Relaxed structures from a DFT study of Ru(chd)(CO)3 adsorbed on Ru(0001) precovered with 10.1 O per nm²

They can include metastable forms and reference structures, such as a clean host or a free molecule. Learned potentials proposed many of the starting structures, and made any amorphous part.

A slab (C9H8O19Ru101), relaxed in rev-vdW-DF2 with the first 50 atoms held:
137
Lattice="13.5531 0 0 -6.7765 11.7373 0 0 0 27.5" pbc="T T F"
Ru 0 1.565 6
Ru 2.711 1.565 6
Ru 5.421 1.565 6
Ru 8.132 1.565 6
Ru 10.842 1.565 6
Ru -1.355 3.912 6
Ru 1.355 3.912 6
Ru 4.066 3.912 6
Ru 6.777 3.912 6
Ru 9.487 3.912 6
Ru -2.711 6.26 6
Ru 0 6.26 6
Ru 2.711 6.26 6
Ru 5.421 6.26 6
Ru 8.132 6.26 6
Ru -4.066 8.607 6
Ru -1.355 8.607 6
Ru 1.355 8.607 6
Ru 4.066 8.607 6
Ru 6.776 8.607 6
Ru -5.421 10.955 6
Ru -2.711 10.955 6
Ru 0 10.955 6
Ru 2.711 10.955 6
Ru 5.421 10.955 6
Ru 1.355 0.782 8.138
Ru 4.066 0.782 8.138
Ru 6.777 0.782 8.138
Ru 9.487 0.782 8.138
Ru 12.198 0.782 8.138
Ru 0 3.13 8.138
Ru 2.711 3.13 8.138
Ru 5.421 3.13 8.138
Ru 8.132 3.13 8.138
Ru 10.843 3.13 8.138
Ru -1.355 5.477 8.138
Ru 1.355 5.477 8.138
Ru 4.066 5.477 8.138
Ru 6.777 5.477 8.138
Ru 9.487 5.477 8.138
Ru -2.711 7.825 8.138
Ru 0 7.825 8.138
Ru 2.711 7.825 8.138
Ru 5.421 7.825 8.138
Ru 8.132 7.825 8.138
Ru -4.066 10.172 8.138
Ru -1.355 10.172 8.138
Ru 1.355 10.172 8.138
Ru 4.066 10.172 8.138
Ru 6.777 10.172 8.138
Ru 5.425 1.553 10.244
Ru 1.376 3.925 10.248
Ru 9.485 3.929 10.239
Ru 8.134 6.26 10.248
Ru -1.341 8.606 10.245
Ru -5.429 10.948 10.248
Ru 0.012 1.56 10.3
Ru 2.718 1.574 10.256
Ru 8.133 1.577 10.261
Ru 10.835 1.566 10.298
Ru -1.359 3.905 10.27
Ru 4.056 3.908 10.309
Ru 6.789 3.909 10.31
Ru -2.719 6.27 10.313
Ru 0.012 6.255 10.267
Ru 2.702 6.255 10.271
Ru 5.425 6.25 10.255
Ru -4.059 8.607 10.251
Ru 1.357 8.588 10.312
Ru 4.068 8.616 10.274
Ru 6.784 8.612 10.346
Ru 2.729 10.945 10.261
Ru 5.413 10.928 10.251
Ru -2.712 10.957 10.309
Ru -0.001 10.966 10.283
Ru 1.38 0.758 12.405
Ru 4.101 0.756 12.436
Ru 6.733 0.768 12.432
Ru 9.458 0.765 12.41
Ru -0.084 3.075 12.445
Ru 2.685 3.143 12.416
Ru 10.941 3.116 12.449
Ru 5.424 3.177 12.392
Ru 8.162 3.152 12.418
Ru 6.746 5.441 12.419
Ru -1.39 5.509 12.372
Ru 9.541 5.457 12.422
Ru -2.715 7.842 12.43
Ru 8.138 7.828 12.425
Ru 0.02 7.872 12.436
Ru -4.078 10.175 12.42
Ru -1.33 10.229 12.382
Ru 1.329 10.159 12.364
Ru 6.773 10.184 12.443
Ru 12.19 0.89 12.453
Ru 4.094 5.418 12.463
Ru 1.343 5.469 12.482
Ru 2.689 7.817 12.45
Ru 5.456 7.827 12.457
Ru 4.069 10.181 12.48
O 2.73 1.562 13.643
O 8.114 1.57 13.643
O 8.14 6.227 13.632
O -0.109 6.272 13.645
O -1.322 8.726 13.646
O 5.42 1.646 13.666
O 1.297 3.85 13.666
O 9.567 3.898 13.673
O 2.727 6.239 13.687
O 5.452 6.222 13.697
O -4.054 8.607 13.678
O 4.074 8.593 13.669
O 2.608 10.928 13.652
O -5.42 10.956 13.687
O 5.441 11.039 13.662
O -1.361 2.355 13.84
H 6.882 4.054 15.206
H 3.161 4.516 15.528
H 6.803 1.839 15.848
C 4.014 3.991 15.964
H 3.023 2.036 16.142
C 3.934 2.61 16.318
C 6.544 3.97 16.259
H 5.22 5.752 16.263
C 5.207 4.665 16.372
C 6.461 2.488 16.674
H 7.298 4.509 16.851
C 5.049 2.086 17.036
H 4.932 1.087 17.466
H 7.132 2.281 17.521
Ru 4.09 3.82 18.164
C 3.195 5.46 18.615
O 2.689 6.461 18.876
C 3.001 2.744 19.326
C 5.562 4.028 19.361
O 2.376 2.078 20.028
O 6.497 4.135 20.024

A slab (C9H8O19Ru101), relaxed in rev-vdW-DF2 with the first 50 atoms held:
137
Lattice="13.5531 0 0 -6.7765 11.7373 0 0 0 27.5" pbc="T T F"
Ru 0 1.565 6
Ru 2.711 1.565 6
Ru 5.421 1.565 6
Ru 8.132 1.565 6
Ru 10.842 1.565 6
Ru -1.355 3.912 6
Ru 1.355 3.912 6
Ru 4.066 3.912 6
Ru 6.777 3.912 6
Ru 9.487 3.912 6
Ru -2.711 6.26 6
Ru 0 6.26 6
Ru 2.711 6.26 6
Ru 5.421 6.26 6
Ru 8.132 6.26 6
Ru -4.066 8.607 6
Ru -1.355 8.607 6
Ru 1.355 8.607 6
Ru 4.066 8.607 6
Ru 6.776 8.607 6
Ru -5.421 10.955 6
Ru -2.711 10.955 6
Ru 0 10.955 6
Ru 2.711 10.955 6
Ru 5.421 10.955 6
Ru 1.355 0.782 8.138
Ru 4.066 0.782 8.138
Ru 6.777 0.782 8.138
Ru 9.487 0.782 8.138
Ru 12.198 0.782 8.138
Ru 0 3.13 8.138
Ru 2.711 3.13 8.138
Ru 5.421 3.13 8.138
Ru 8.132 3.13 8.138
Ru 10.843 3.13 8.138
Ru -1.355 5.477 8.138
Ru 1.355 5.477 8.138
Ru 4.066 5.477 8.138
Ru 6.777 5.477 8.138
Ru 9.487 5.477 8.138
Ru -2.711 7.825 8.138
Ru 0 7.825 8.138
Ru 2.711 7.825 8.138
Ru 5.421 7.825 8.138
Ru 8.132 7.825 8.138
Ru -4.066 10.172 8.138
Ru -1.355 10.172 8.138
Ru 1.355 10.172 8.138
Ru 4.066 10.172 8.138
Ru 6.777 10.172 8.138
Ru 0.008 1.561 10.248
Ru 8.131 1.56 10.248
Ru -2.707 6.263 10.248
Ru 2.711 1.559 10.275
Ru 5.428 1.561 10.273
Ru 10.846 1.572 10.259
Ru -1.359 3.906 10.259
Ru 1.361 3.896 10.282
Ru 4.07 3.927 10.252
Ru 6.776 3.895 10.284
Ru 9.496 3.907 10.261
Ru -0.008 6.27 10.284
Ru 2.744 6.275 10.296
Ru 5.393 6.276 10.297
Ru 8.147 6.269 10.284
Ru -4.059 8.604 10.273
Ru -1.357 8.604 10.274
Ru 1.373 8.597 10.257
Ru 4.069 8.571 10.296
Ru 6.766 8.596 10.252
Ru -5.416 10.957 10.274
Ru -2.709 10.954 10.278
Ru 0.002 10.958 10.274
Ru 2.698 10.958 10.284
Ru 5.438 10.958 10.282
Ru 1.304 5.442 12.328
Ru 6.833 5.444 12.329
Ru 4.071 10.235 12.328
Ru 9.515 0.753 12.413
Ru 12.176 0.753 12.415
Ru 2.683 3.129 12.402
Ru 5.448 3.129 12.403
Ru 0.015 3.164 12.415
Ru 8.12 3.165 12.414
Ru -1.316 5.468 12.413
Ru 9.451 5.47 12.414
Ru -0.009 7.802 12.407
Ru 8.146 7.802 12.403
Ru 1.371 10.192 12.407
Ru 6.764 10.197 12.402
Ru 1.323 0.801 12.471
Ru 4.068 0.77 12.526
Ru 6.812 0.801 12.471
Ru -2.708 7.785 12.471
Ru -4.054 10.177 12.526
Ru -1.364 10.177 12.525
Ru 10.842 3.131 12.561
Ru 4.076 5.477 12.572
Ru 2.707 7.827 12.586
Ru 5.426 7.817 12.571
O -0.046 1.592 13.649
O 8.184 1.592 13.647
O -2.708 6.201 13.647
O 10.846 1.42 13.706
O 2.655 1.626 13.685
O 5.483 1.626 13.684
O 4.064 3.844 13.663
O -1.228 3.982 13.706
O 9.362 3.985 13.709
O -4.088 8.523 13.684
O -1.328 8.525 13.683
O 1.294 8.643 13.676
O 6.835 8.642 13.663
O -5.502 10.973 13.684
O 0.085 10.973 13.683
O -2.707 10.953 13.77
C 2.506 6.149 14.013
C 4.065 8.843 14.013
C 5.657 6.119 14.086
O 6.675 5.531 14.471
O 1.513 5.551 14.468
O 4.088 10.002 14.467
Ru 4.095 7.028 14.825
H 3.367 4.688 16.317
H 5.858 8.741 16.299
C 3.915 5.6 16.571
C 5.291 7.842 16.564
H 5.816 4.626 16.697
H 7.029 6.6 16.725
H 2.052 6.783 16.804
C 3.143 6.782 16.785
C 3.889 7.997 16.779
H 3.395 8.97 16.796
C 5.262 5.417 17.222
C 6.062 6.73 17.23
H 5.096 5.043 18.249
H 6.295 7.05 18.262

A slab (C9H8O19Ru101), relaxed in rev-vdW-DF2 with the first 50 atoms held:
137
Lattice="13.5531 0 0 -6.7765 11.7373 0 0 0 27.5" pbc="T T F"
Ru 0 1.565 6
Ru 2.711 1.565 6
Ru 5.421 1.565 6
Ru 8.132 1.565 6
Ru 10.842 1.565 6
Ru -1.355 3.912 6
Ru 1.355 3.912 6
Ru 4.066 3.912 6
Ru 6.777 3.912 6
Ru 9.487 3.912 6
Ru -2.711 6.26 6
Ru 0 6.26 6
Ru 2.711 6.26 6
Ru 5.421 6.26 6
Ru 8.132 6.26 6
Ru -4.066 8.607 6
Ru -1.355 8.607 6
Ru 1.355 8.607 6
Ru 4.066 8.607 6
Ru 6.776 8.607 6
Ru -5.421 10.955 6
Ru -2.711 10.955 6
Ru 0 10.955 6
Ru 2.711 10.955 6
Ru 5.421 10.955 6
Ru 1.355 0.782 8.138
Ru 4.066 0.782 8.138
Ru 6.777 0.782 8.138
Ru 9.487 0.782 8.138
Ru 12.198 0.782 8.138
Ru 0 3.13 8.138
Ru 2.711 3.13 8.138
Ru 5.421 3.13 8.138
Ru 8.132 3.13 8.138
Ru 10.843 3.13 8.138
Ru -1.355 5.477 8.138
Ru 1.355 5.477 8.138
Ru 4.066 5.477 8.138
Ru 6.777 5.477 8.138
Ru 9.487 5.477 8.138
Ru -2.711 7.825 8.138
Ru 0 7.825 8.138
Ru 2.711 7.825 8.138
Ru 5.421 7.825 8.138
Ru 8.132 7.825 8.138
Ru -4.066 10.172 8.138
Ru -1.355 10.172 8.138
Ru 1.355 10.172 8.138
Ru 4.066 10.172 8.138
Ru 6.777 10.172 8.138
Ru 9.496 3.92 10.233
Ru 10.825 1.531 10.284
Ru 0.002 1.566 10.258
Ru 2.713 1.566 10.285
Ru 5.422 1.57 10.293
Ru 8.143 1.567 10.25
Ru -1.332 3.923 10.282
Ru 1.369 3.913 10.276
Ru 4.077 3.902 10.265
Ru 6.773 3.891 10.251
Ru -2.711 6.255 10.251
Ru 0.004 6.259 10.269
Ru 2.708 6.26 10.27
Ru 5.411 6.263 10.286
Ru 8.141 6.269 10.259
Ru -4.062 8.606 10.276
Ru -1.348 8.595 10.272
Ru 1.357 8.604 10.272
Ru 4.064 8.609 10.276
Ru 6.778 8.61 10.256
Ru 5.411 10.944 10.281
Ru -5.423 10.955 10.306
Ru -2.712 10.962 10.25
Ru 0.008 10.955 10.303
Ru 2.705 10.957 10.25
Ru 10.87 3.129 12.314
Ru 8.165 3.173 12.33
Ru 6.798 5.5 12.311
Ru 9.473 5.455 12.326
Ru 4.106 0.778 12.432
Ru 12.18 0.816 12.408
Ru -0.04 3.145 12.416
Ru -1.366 5.432 12.42
Ru 4.098 5.501 12.421
Ru 5.435 7.774 12.418
Ru 8.109 7.769 12.418
Ru -1.343 10.188 12.403
Ru 1.336 10.207 12.414
Ru 1.354 0.793 12.53
Ru 6.743 0.759 12.463
Ru 9.445 0.874 12.533
Ru 2.753 3.119 12.496
Ru 5.48 3.128 12.478
Ru 1.332 5.467 12.493
Ru -2.735 7.792 12.489
Ru -0.001 7.848 12.493
Ru 2.728 7.813 12.486
Ru -4.076 10.16 12.516
Ru 4.054 10.217 12.496
Ru 6.765 10.168 12.527
O -0.119 1.645 13.688
O 2.807 1.555 13.703
O 1.303 3.887 13.676
O 4.157 3.954 13.687
O -2.805 6.088 13.668
O -0.061 6.225 13.691
O 2.763 6.24 13.692
O -4.121 8.517 13.686
O 6.768 8.463 13.689
O 4.118 8.576 13.665
O -1.353 8.66 13.674
O 1.355 8.671 13.685
O -5.425 10.952 13.731
O -2.634 10.98 13.677
O 2.651 11.015 13.699
O 5.378 11.046 13.697
C 6.865 3.83 13.918
C 9.659 2.269 14.084
C 6.723 0.295 14.406
O 6.757 4.986 14.404
O 10.698 2.826 14.464
Ru 7.787 2.169 14.748
O -0.368 11.225 15.203
H 8.562 4.659 15.914
C 8.509 3.64 16.306
H 10.563 1.233 16.515
H 1.624 11.688 16.532
C 8.435 1.037 16.649
C 7.22 3.118 16.618
H 6.304 3.712 16.605
H 10.627 3.566 16.704
C 7.198 1.708 16.834
H 6.258 1.171 16.96
C 9.735 1.618 17.129
C 9.696 3.152 17.105
H 9.583 3.556 18.127
H 9.918 1.236 18.15

A slab (C9H8O19Ru101), relaxed in rev-vdW-DF2 with the first 50 atoms held:
137
Lattice="13.5531 0 0 -6.7765 11.7373 0 0 0 27.5" pbc="T T F"
Ru 0 1.565 6
Ru 2.711 1.565 6
Ru 5.421 1.565 6
Ru 8.132 1.565 6
Ru 10.842 1.565 6
Ru -1.355 3.912 6
Ru 1.355 3.912 6
Ru 4.066 3.912 6
Ru 6.777 3.912 6
Ru 9.487 3.912 6
Ru -2.711 6.26 6
Ru 0 6.26 6
Ru 2.711 6.26 6
Ru 5.421 6.26 6
Ru 8.132 6.26 6
Ru -4.066 8.607 6
Ru -1.355 8.607 6
Ru 1.355 8.607 6
Ru 4.066 8.607 6
Ru 6.776 8.607 6
Ru -5.421 10.955 6
Ru -2.711 10.955 6
Ru 0 10.955 6
Ru 2.711 10.955 6
Ru 5.421 10.955 6
Ru 1.355 0.782 8.138
Ru 4.066 0.782 8.138
Ru 6.777 0.782 8.138
Ru 9.487 0.782 8.138
Ru 12.198 0.782 8.138
Ru 0 3.13 8.138
Ru 2.711 3.13 8.138
Ru 5.421 3.13 8.138
Ru 8.132 3.13 8.138
Ru 10.843 3.13 8.138
Ru -1.355 5.477 8.138
Ru 1.355 5.477 8.138
Ru 4.066 5.477 8.138
Ru 6.777 5.477 8.138
Ru 9.487 5.477 8.138
Ru -2.711 7.825 8.138
Ru 0 7.825 8.138
Ru 2.711 7.825 8.138
Ru 5.421 7.825 8.138
Ru 8.132 7.825 8.138
Ru -4.066 10.172 8.138
Ru -1.355 10.172 8.138
Ru 1.355 10.172 8.138
Ru 4.066 10.172 8.138
Ru 6.777 10.172 8.138
Ru 5.426 1.554 10.244
Ru 1.376 3.925 10.25
Ru 9.485 3.93 10.238
Ru 8.135 6.261 10.247
Ru -1.341 8.605 10.245
Ru -5.429 10.949 10.248
Ru 0.012 1.56 10.301
Ru 2.717 1.575 10.256
Ru 8.134 1.577 10.26
Ru 10.835 1.566 10.298
Ru -1.36 3.905 10.271
Ru 4.056 3.907 10.311
Ru 6.788 3.908 10.31
Ru -2.719 6.27 10.313
Ru 0.012 6.255 10.267
Ru 2.701 6.255 10.271
Ru 5.424 6.251 10.252
Ru -4.06 8.607 10.251
Ru 1.357 8.588 10.311
Ru 4.068 8.617 10.274
Ru 6.784 8.613 10.346
Ru 2.729 10.945 10.26
Ru 5.413 10.928 10.252
Ru -2.712 10.955 10.308
Ru -0.001 10.966 10.282
Ru 1.383 0.76 12.409
Ru 4.096 0.755 12.43
Ru 6.738 0.766 12.427
Ru 9.457 0.766 12.411
Ru -0.083 3.075 12.445
Ru 2.687 3.141 12.42
Ru 5.425 3.184 12.4
Ru 8.162 3.152 12.418
Ru 6.746 5.444 12.411
Ru -1.391 5.51 12.372
Ru 9.541 5.456 12.422
Ru -2.716 7.842 12.43
Ru 8.137 7.828 12.426
Ru 0.02 7.873 12.437
Ru -4.078 10.175 12.42
Ru -1.33 10.228 12.381
Ru 1.329 10.16 12.364
Ru 6.773 10.185 12.443
Ru 12.19 0.891 12.453
Ru 10.94 3.117 12.45
Ru 4.093 5.423 12.457
Ru 1.343 5.469 12.483
Ru 2.689 7.818 12.451
Ru 5.456 7.829 12.458
Ru 4.068 10.182 12.48
O 2.735 1.564 13.65
O 8.112 1.571 13.645
O 8.138 6.223 13.633
O -0.109 6.272 13.645
O -1.322 8.727 13.647
O 5.419 1.634 13.65
O 1.297 3.851 13.664
O 9.564 3.899 13.676
O 2.729 6.237 13.686
O 5.453 6.223 13.696
O -4.055 8.606 13.678
O 4.074 8.594 13.669
O 2.607 10.93 13.653
O -5.419 10.956 13.687
O 5.441 11.04 13.662
O -1.361 2.356 13.841
H 6.75 4.545 15.336
H 4.193 4.727 15.414
C 6.142 3.783 15.83
H 6.394 0.784 15.861
H 4.082 0.971 15.876
C 4.716 3.886 15.873
C 6.715 2.745 16.623
C 6.057 1.387 16.724
C 4.52 1.494 16.746
H 7.803 2.759 16.733
C 4.052 2.932 16.698
H 2.986 3.095 16.876
H 6.427 0.868 17.62
H 4.105 1.003 17.638
Ru 5.518 4.21 17.902
C 7.032 5.252 18.464
C 4.236 5.501 18.526
O 7.961 5.844 18.801
O 3.45 6.251 18.906
C 5.447 3.063 19.424
O 5.396 2.312 20.297
